Relaxed structures: amorphous Si59Mg35Y6 oxynitride with 30% N

A learned potential made each cell by melting and quenching, and DFT then relaxed it at 0 K.

A cell of the glass, with its volume free (Mg15N18O41Si25Y2), relaxed in r2SCAN+rVV10:
101
Lattice="10.6292 0 0 0 10.6292 0 0 0 10.6292" pbc="T T T"
Si 5.166 0.908 0.116
N 9.213 0.524 0.157
O 1.373 2.306 0.327
Si 4.837 4.915 0.402
N 4.493 6.624 0.633
O 7.913 2.623 0.853
O 10.07 6.055 0.887
O 7.044 7.63 0.88
N 0.488 9.066 0.913
N 6.383 0.373 1.127
O 3.912 1.462 1.128
Mg 2.588 7.099 1.145
Mg 9.006 7.708 1.082
Si 7.972 0.96 1.213
Si 2.322 1.704 1.46
N 5.35 3.895 1.676
Si 6.99 3.678 1.773
O 8.016 4.91 1.811
O 2.117 5.259 1.772
Mg 6.567 9.136 1.98
Si 9.584 5.122 2.074
O 10.602 3.858 2.292
Si 1.098 9.563 2.32
O 1.861 0.414 2.375
O 8.498 8.801 2.562
O 2.425 2.828 2.692
Si 1.537 4.236 2.847
N 8.469 0.843 2.893
O 2.192 8.413 2.896
O 7.052 3.034 3.304
Y 4.717 2.42 3.354
Si 8.967 9.96 3.54
O 9.446 5.818 3.571
O 5.538 9.068 3.57
O 0.042 9.902 3.608
O 6.664 6.578 3.808
Si 7.664 1.725 4.123
O 1.504 4.693 4.358
Si 5.552 7.699 4.366
Si 8.034 6.013 4.453
Si 2.618 8.061 4.517
O 6.168 1.248 4.633
Mg 1.183 0.454 4.758
N 4.028 7.158 4.784
O 4.293 3.885 5.123
N 8.253 9.86 5.053
O 1.474 7.193 5.205
O 2.531 9.61 5.163
O 7.746 4.709 5.315
Mg 0.097 5.908 5.251
N 3.21 1.432 5.35
O 8.671 2.033 5.354
O 8.803 7.109 5.427
Mg 2.89 5.559 5.576
O 6.38 8.057 5.84
Si 8.021 8.461 5.932
Mg 6.162 10.415 5.95
Mg 6.035 4.23 6.055
Si 3.567 2.84 6.254
Si 3.304 10.616 6.262
Mg 8.843 3.578 6.539
O 0.181 10.586 6.502
O 10.511 4.526 6.607
Mg 8.786 0.464 6.653
N 2.485 3.789 7.139
N 4.54 9.741 7.067
O 4.983 2.773 7.245
O 6.983 0.93 7.417
Mg 5.082 7.524 7.35
O 5.785 5.535 7.467
N 8.353 8.928 7.471
Si 0.843 3.723 7.652
O 3.327 6.47 7.669
Mg 10.378 8.842 7.681
N 2.518 0.403 7.776
Si 0.851 0.678 7.852
O 0.754 7.271 7.901
N 0.111 2.175 7.956
Si 6.35 2.214 8.148
N 7.453 3.511 8.078
Mg 4.054 4.707 8.288
N 8.357 6.208 8.53
Si 3.643 9.963 8.542
Si 7.064 5.132 8.571
Si 2.201 7.191 8.614
Si 8.023 7.866 8.776
O 2.889 8.612 9.001
O 0.314 10.269 9.015
O 6.29 7.881 9.091
O 0.484 4.383 9.165
Mg 10.291 6.316 9.425
O 5.694 1.974 9.626
N 9.261 8.369 9.831
O 4.382 10.397 9.899
O 1.831 6.49 10.024
Y 9.922 2.55 10.095
O 3.706 4.185 10.1
N 6.255 5.28 10.068
Si 10.09 9.75 10.383
Mg 1.888 4.557 10.545
Si 5.981 6.958 10.528

A cell of the glass, with its volume free (Mg14N17O41Si24Y3), relaxed in r2SCAN+rVV10:
99
Lattice="10.4457 0 0 0 10.4457 0 0 0 10.4457" pbc="T T T"
O 1.309 10.264 0.122
Mg 8.304 0.018 0.273
Y 3.416 6.821 0.296
O 9.38 1.897 0.393
O 7.895 4.051 0.582
O 3.857 4.518 0.709
O 6.19 9.505 0.989
O 1.553 2.504 1.223
Mg 6.756 5.621 1.212
Y 3.12 0.624 1.274
Si 8.325 2.689 1.298
O 5.382 6.997 1.266
Si 0.414 9.416 1.263
O 7.037 1.588 1.426
O 4.528 2.303 1.521
Mg 10.157 6.322 1.5
N 1.055 7.882 1.565
O 8.258 6.805 1.891
O 9.354 9.953 1.966
Si 5.373 8.413 2.079
N 3.697 8.92 2.148
Si 4.132 3.745 2.178
O 2.923 6.315 2.431
Si 1.305 3.375 2.539
O 0.139 4.567 2.481
O 1.254 10.357 2.472
Si 2.385 7.836 2.672
O 5.548 4.425 2.846
O 8.215 2.823 2.985
Si 6.975 1.583 3.16
N 2.82 3.743 3.256
Si 7.636 7.237 3.353
N 6.295 8.227 3.462
Si 8.858 9.854 3.515
O 0.591 2.283 3.63
Si 0.979 0.703 3.849
N 7.516 0.244 3.891
O 5.556 1.9 3.904
Mg 9.161 4.37 3.91
O 8.865 8.252 4.024
N 7.599 5.749 4.165
O 1.969 7.788 4.244
Si 6.158 4.936 4.371
Mg 2.652 5.635 4.381
O 10.124 10.358 4.476
O 2.422 0.643 4.565
O 4.837 5.78 4.909
Mg 2.348 2.711 5.07
Mg 2.917 9.214 5.134
Mg 6.223 9.505 5.211
N 6.568 3.621 5.512
O 1.333 4.351 5.519
Si 5.459 2.237 5.551
O 9.242 4.291 5.941
O 4.003 2.747 6.016
N 4.599 8.482 6.04
Y 9.715 8.627 6.12
O 0.838 1.748 6.232
Si 4.638 6.827 6.205
O 1.271 9.396 6.4
O 3.062 6.332 6.512
N 5.831 0.992 6.616
Si 7.903 3.485 6.572
O 7.845 9.641 6.632
Si 0.32 4.484 6.769
N 8.4 1.897 7.031
Si 1.43 0.423 7.064
O 0.652 5.986 7.328
Si 7.267 0.549 7.416
O 2.953 0.352 7.535
Si 10.056 1.942 7.471
N 5.676 6.214 7.458
Mg 3.778 9.05 7.833
Mg 4.122 1.837 7.884
Si 2.166 6.361 7.901
O 7.546 4.282 8.005
N 10.428 3.477 8.117
O 9.943 8.023 8.095
N 0.22 0.597 8.284
Si 5.983 4.764 8.394
O 2.267 7.861 8.607
Si 6.128 7.186 8.833
N 5.046 3.474 8.895
Mg 0.811 9.193 8.987
N 7.007 0.303 9.135
N 2.783 5.36 9.067
O 7.62 7.746 9.059
N 5.053 8.386 9.232
O 2.702 2.534 9.337
Mg 9.069 4.402 9.396
Si 9.173 7.606 9.429
Si 3.475 3.934 9.579
O 6.238 5.747 9.724
O 4.502 0.472 9.921
Mg 0.865 1.87 9.945
Si 5.727 9.816 9.857
O 9.606 6.17 10.019
Mg 5.695 2.047 10.346
O 9.652 8.884 10.372

A cell of the glass, with its volume free (Mg15N18O41Si25Y2), relaxed in r2SCAN+rVV10:
101
Lattice="10.6374 0 0 0 10.6374 0 0 0 10.6374" pbc="T T T"
Si 8.11 5.772 0.101
O 7.721 0.532 0.197
O 8.859 7.203 0.184
Y 7.583 8.972 0.219
Si 5.275 6.353 0.362
Mg 0.155 7.118 0.479
N 2.271 3.311 0.807
O 9.061 4.707 0.847
N 5.082 1.48 0.855
O 1.639 8.383 0.891
Mg 9.621 0.268 1.085
O 6.787 6.027 1.082
Si 1.993 9.988 1.059
Mg 4.278 3.448 1.217
O 0.982 5.753 1.651
O 4.428 6.638 1.709
O 8.991 2.05 1.818
N 0.839 0.224 1.875
Si 4.711 0.28 1.912
Si 1.561 4.217 1.941
O 3.409 9.975 1.874
O 5.974 9.814 1.959
Mg 2.581 7.078 2.082
O 8.858 9.419 2.116
Mg 9.721 5.473 2.676
O 0.176 3.669 2.848
N 5.443 3.759 2.863
Mg 6.133 5.715 2.94
Si 9.751 2.487 3.143
O 2.658 4.495 3.163
O 9.952 7.324 3.279
O 4.692 0.954 3.448
Mg 6.711 2.163 3.386
Si 0.979 0.286 3.508
O 7.255 8.11 3.484
Si 8.873 8.504 3.467
Si 6.488 9.58 3.51
O 7.926 5.372 3.783
O 7.261 0.276 4.028
O 10.285 1.181 3.984
O 2.125 1.304 4.019
O 2.21 6.88 4.023
O 8.632 2.94 4.291
O 5.166 9.174 4.329
Si 4.906 3.782 4.428
Si 2.746 5.438 4.476
O 1.069 9.629 4.458
Si 3.586 1.234 4.626
Mg 0.605 7.728 4.734
Si 8.454 4.494 5.016
N 4.433 5.386 4.981
O 9.049 9.085 5.016
O 10.045 4.973 5.122
O 3.854 2.713 5.169
O 6.234 3.188 5.186
O 1.888 4.691 5.635
Y 8.956 0.632 5.748
O 3.564 10.631 5.764
Si 4.713 9.367 5.859
N 3.947 7.894 6.242
Si 0.439 4.405 6.266
Mg 1.575 9.857 6.332
Si 4.774 6.333 6.41
O 0.09 2.835 6.566
N 7.875 4.412 6.6
Mg 7.824 8.442 6.717
Si 6.654 3.146 6.789
N 1.112 7.699 6.766
N 7.306 1.621 6.921
N 5.949 9.634 6.949
N 6.256 6.693 7.101
Si 2.698 7.435 7.347
N 0.296 0.312 7.431
N 8.965 6.958 7.425
O 3.46 5.917 7.524
Si 7.702 5.849 7.586
Si 6.81 0.249 7.744
O 0.346 5.203 7.656
Si 10.593 6.823 7.798
Si 0.553 1.981 7.933
N 5.468 3.654 7.879
N 8.321 10.106 8.019
O 1.993 2.592 8.406
Mg 5.098 8.281 8.4
Mg 3.47 4.06 8.484
O 3.058 8.376 8.619
Si 9.737 0.131 8.759
O 5.885 0.529 9.084
N 7.514 5.243 9.228
N 10.124 1.802 9.321
Si 6.12 4.186 9.335
O 0.518 7.21 9.26
Mg 1.358 8.982 9.429
O 10.041 9.777 10.038
O 6.905 2.879 10.124
N 4.84 4.882 10.226
O 5.712 7.733 10.167
O 2.158 10.609 10.216
Mg 1.674 1.87 10.304
Si 6.354 1.334 10.43
Mg 8.912 2.919 10.605

A cell of the glass, with its volume free (Mg14N17O41Si24Y3), relaxed in r2SCAN+rVV10:
99
Lattice="10.5175 0 0 0 10.5175 0 0 0 10.5175" pbc="T T T"
N 3.906 4.172 0.023
Mg 8.174 0.396 0.121
Si 3.757 7.906 0.157
O 6.42 9.403 0.211
O 7.047 4.09 0.437
Si 2.74 0.239 0.648
O 0.828 3.381 0.731
N 2.653 6.651 0.661
O 9.733 9.526 0.795
Si 1.062 7.036 0.969
Si 10.116 4.43 1.096
O 6.908 7.07 1.125
Y 5.359 5.348 1.426
O 1.386 0.277 1.566
O 3.977 0.616 1.643
Si 6.285 8.503 1.559
N 7.395 1.627 1.663
O 4.624 8.112 1.667
O 0.397 5.763 1.762
Si 7.617 3.308 1.854
Si 0.34 9.628 2.029
N 1.249 8.227 2.083
N 9.133 3.943 2.391
O 6.555 4.138 2.835
O 3.453 2.877 2.872
Mg 3.209 7.337 2.921
N 6.968 9.501 2.884
Si 6.907 0.837 3.045
Si 3.899 1.336 3.102
O 3.785 5.457 3.089
O 8.938 7.488 3.177
Mg 0.352 7.086 3.542
N 10.106 9.86 3.527
O 5.433 1.21 3.65
Si 8.687 9 3.664
O 6.176 7.162 3.802
Si 3.4 4.131 3.937
Y 7.849 5.634 3.9
O 2.916 0.589 4.126
Mg 10.489 3.751 4.198
O 7.932 0.989 4.29
Si 6.33 8.643 4.407
O 2.147 7.564 4.476
Mg 1.101 0.17 4.72
O 1.975 4.173 4.745
O 0.109 1.833 4.773
O 10.104 5.762 4.759
O 4.626 3.772 4.987
O 7.857 8.914 5.113
Si 9.067 1.666 5.248
O 8.679 3.256 5.32
N 5.108 9.301 5.268
Mg 3.824 0.273 5.838
O 7.132 5.604 6.012
Si 2.311 7.903 6.025
Si 10.235 6.257 6.323
O 2.083 9.525 6.284
Si 4.582 3.149 6.481
O 9.081 0.764 6.615
O 3.382 2.066 6.618
O 1.187 6.949 6.714
Mg 7.621 3.88 6.762
O 3.756 7.484 6.765
Si 5.024 8.636 6.811
O 6.041 2.499 6.88
N 9.111 7.274 7.001
Y 1.87 3.906 7.107
O 10.361 4.856 7.148
Si 7.568 6.644 7.229
Mg 8.245 9.429 7.229
O 4.164 4.394 7.439
N 6.397 7.921 7.474
O 4.377 9.871 7.696
Mg 5.111 6.056 7.882
Mg 9.475 1.773 8.262
Mg 2.399 9.893 8.334
Si 6.542 2.002 8.469
O 0.754 2.65 8.479
O 7.153 0.481 8.588
N 7.87 3.042 8.607
N 7.216 5.728 8.652
O 2.012 5.334 8.876
Mg 0.08 5.828 8.881
O 0.579 9.74 8.86
O 8.595 8.862 9.189
N 5.15 1.859 9.405
Mg 5.293 10.326 9.402
Si 7.937 4.466 9.569
N 4.54 6.757 9.68
Mg 7.041 7.609 9.661
Si 10.083 8.938 9.765
Si 3.208 5.574 9.935
Si 3.862 2.622 10.03
N 2.468 1.604 10.133
Si 0.798 2.237 10.08
O 0.225 7.429 10.11
O 9.916 1.401 10.162
N 9.44 4.872 10.161
N 3.272 9.448 10.212

A cell of the glass, with its volume free (Mg15N18O41Si25Y2), relaxed in r2SCAN+rVV10:
101
Lattice="10.805 0 0 0 10.805 0 0 0 10.805" pbc="T T T"
Si 9.186 5.852 0.002
Si 6.427 7.226 0.045
Si 0.666 1.021 0.112
Si 3.757 0.573 0.414
N 8.742 9.852 0.36
O 2.238 1.319 0.486
O 8.451 1.98 0.524
Si 10.426 9.706 0.534
O 1.936 6.633 0.919
O 3.582 9.931 1.183
Si 8.716 0.552 1.267
Mg 4.011 6.943 1.255
O 4.497 1.661 1.357
N 10.481 0.459 1.458
O 0.165 8.643 1.542
N 3.772 4.916 1.64
O 9.425 6.042 1.615
Mg 2.817 2.867 1.691
O 6.253 7.279 1.691
N 1.109 4.031 1.845
Si 2.127 5.303 1.908
Mg 9.993 4.014 1.955
O 7.514 0.349 2.31
Mg 0.246 7.023 2.459
Mg 7.422 5.551 2.598
Mg 6.601 9.336 2.573
Mg 5.94 1.558 2.748
Si 3.619 9.794 2.845
O 3.722 8.115 2.909
Si 4.493 4.548 3.095
Mg 0.318 9.913 3.136
N 6.007 3.865 3.22
O 5.048 10.416 3.285
O 8.709 4.135 3.412
O 2.005 6.255 3.425
O 2.266 10.302 3.539
O 3.33 3.42 3.683
O 4.486 5.892 4.045
Si 3.323 7.031 4.145
O 0.104 8.124 4.106
O 7.145 9.013 4.374
O 10.4 0.21 4.495
N 8.673 6.525 4.629
O 6.554 1.777 4.704
Si 6.178 3.358 4.897
Si 8.671 4.805 4.893
Si 3.227 3.275 5.313
Si 10.112 7.41 5.286
Si 7.618 7.804 5.323
Mg 9.521 1.539 5.534
Mg 6.497 10.733 5.469
Y 1.393 0.247 5.646
O 10.031 4.179 5.587
N 3.4 7.794 5.628
O 3.038 1.718 5.685
N 7.232 4.42 5.744
O 4.773 3.568 5.764
N 2.194 4.401 6.118
N 6.279 7.181 6.172
N 9.013 8.412 6.183
Si 0.491 4.827 6.385
N 0.237 6.522 6.425
O 0.323 1.871 6.476
Si 4.854 8.25 6.474
N 8.316 0.383 6.811
N 5.146 9.893 6.797
Si 6.784 5.652 6.951
Mg 2.15 7.188 7.07
Si 9.182 9.788 7.15
O 0.014 9.88 7.338
O 6.161 1.9 7.536
Y 4.166 1.217 7.595
O 8.136 5.893 7.735
O 2.149 0.101 7.93
Si 2.362 4.331 7.901
Si 7.527 1.297 8.047
O 0.656 4.355 7.997
O 5.527 5.295 7.968
Mg 9.529 7.089 8.017
O 4.469 7.744 8.091
Mg 0.928 2.171 8.202
O 2.83 2.887 8.396
N 2.863 5.745 8.647
O 1.586 8.251 8.626
O 8.786 9.05 8.618
Si 1.157 9.803 8.57
O 8.437 2.507 8.697
Si 4.473 6.233 8.754
Mg 5.136 9.52 8.872
O 7.201 0.234 9.271
O 4.262 0.275 9.729
O 10.204 6.638 9.844
Si 7.785 9.621 9.806
Mg 1.382 6.707 9.877
N 0.011 2.173 9.956
Si 9.258 2.705 10.071
N 6.459 8.693 10.121
N 0.637 10.259 10.107
O 4.975 6.536 10.321
O 7.62 6.186 10.556
O 9.267 4.226 10.694

A cell of the glass, with its volume free (Mg14N17O41Si24Y3), relaxed in r2SCAN+rVV10:
99
Lattice="10.7182 0 0 0 10.7182 0 0 0 10.7182" pbc="T T T"
O 1.101 0.703 0.007
O 10.676 7.228 0.027
Si 1.878 9.966 0.223
N 3.1 3.03 0.286
Si 9.509 4.257 0.431
Si 4.623 2.249 0.636
N 5.56 3.742 0.641
O 5.088 9.011 0.563
Si 3.96 4.467 0.658
Si 6.72 8.697 0.69
Si 9.146 1.545 1.148
N 6.76 7.042 1.246
Mg 1.594 2.188 1.332
O 8.956 5.526 1.308
O 0.908 9.208 1.264
O 3.056 10.259 1.355
O 7.609 1.941 1.465
Si 0.007 7.921 1.464
N 10.113 3.067 1.656
N 9.092 8.347 1.751
O 7.094 9.898 1.763
Si 4.154 9.16 1.906
Si 8.264 6.838 2.034
O 9.553 0.308 2.141
O 4.963 1.636 2.08
O 3.594 5.049 2.131
Mg 5.174 6.253 2.349
O 3.791 7.655 2.292
Mg 6.4 3.106 2.51
Si 8.578 9.772 2.535
N 0.506 6.885 2.641
Mg 6.122 0.365 3.128
O 2.275 1.809 3.161
O 4.641 9.866 3.271
Mg 2.334 7.09 3.425
Si 10.021 3.375 3.454
O 5.919 4.841 3.559
N 8.482 6.569 3.7
Mg 2.829 10.569 3.712
Si 10.214 6.444 3.861
O 8.423 3.301 3.956
N 8.029 9.811 4.119
O 10.677 2.087 4.178
N 10.61 4.786 4.241
O 1.894 8.88 4.182
O 6.388 1.893 4.335
Y 3.879 4.129 4.357
Si 1.543 1.922 4.635
Mg 7.484 5.081 4.695
N 2.506 5.851 5.039
Si 7.685 2.331 5.145
Mg 7.896 7.99 5.191
O 10.508 10.123 5.209
O 10.536 7.429 5.263
O 2.128 0.624 5.394
Si 1.25 4.76 5.371
Si 0.85 8.898 5.404
Si 8.919 10.338 5.471
N 1.974 3.241 5.559
O 8.579 1.191 5.831
O 4.922 3.918 6.191
O 7.448 3.543 6.268
O 7.895 6.246 6.279
O 8.498 9.274 6.615
O 0.567 5.006 6.861
Mg 9.919 6.385 6.871
N 1.619 8.856 6.906
Mg 2.428 6.733 6.957
Si 6.09 3.789 7.225
Mg 2.182 0.235 7.309
Si 7.34 6.46 7.835
O 5.14 10.662 7.803
O 6.597 7.861 7.858
Y 1.713 3.286 7.994
O 4.044 7.141 8.038
O 3.341 1.762 8.054
O 3.206 4.787 8.148
O 0.637 1.366 8.237
O 6.048 2.469 8.212
N 6.133 5.21 8.289
O 0.702 7.043 8.43
Si 4.824 1.351 8.476
Si 1.058 8.77 8.53
Mg 8.49 8.942 8.556
Si 4.396 5.702 8.66
N 8.834 6.561 8.69
Y 4.946 8.913 8.945
N 10.398 9.647 9.011
Si 10.577 0.566 9.456
Si 10.309 6.356 9.494
N 2.412 9.281 9.494
O 7.161 9.11 9.949
O 10.635 4.789 10.024
O 5.142 1.232 10.124
Mg 7.288 2.179 10.124
N 9.248 1.303 10.205
O 8.205 3.909 10.271
O 4.287 5.758 10.319
Mg 6.742 5.183 10.538
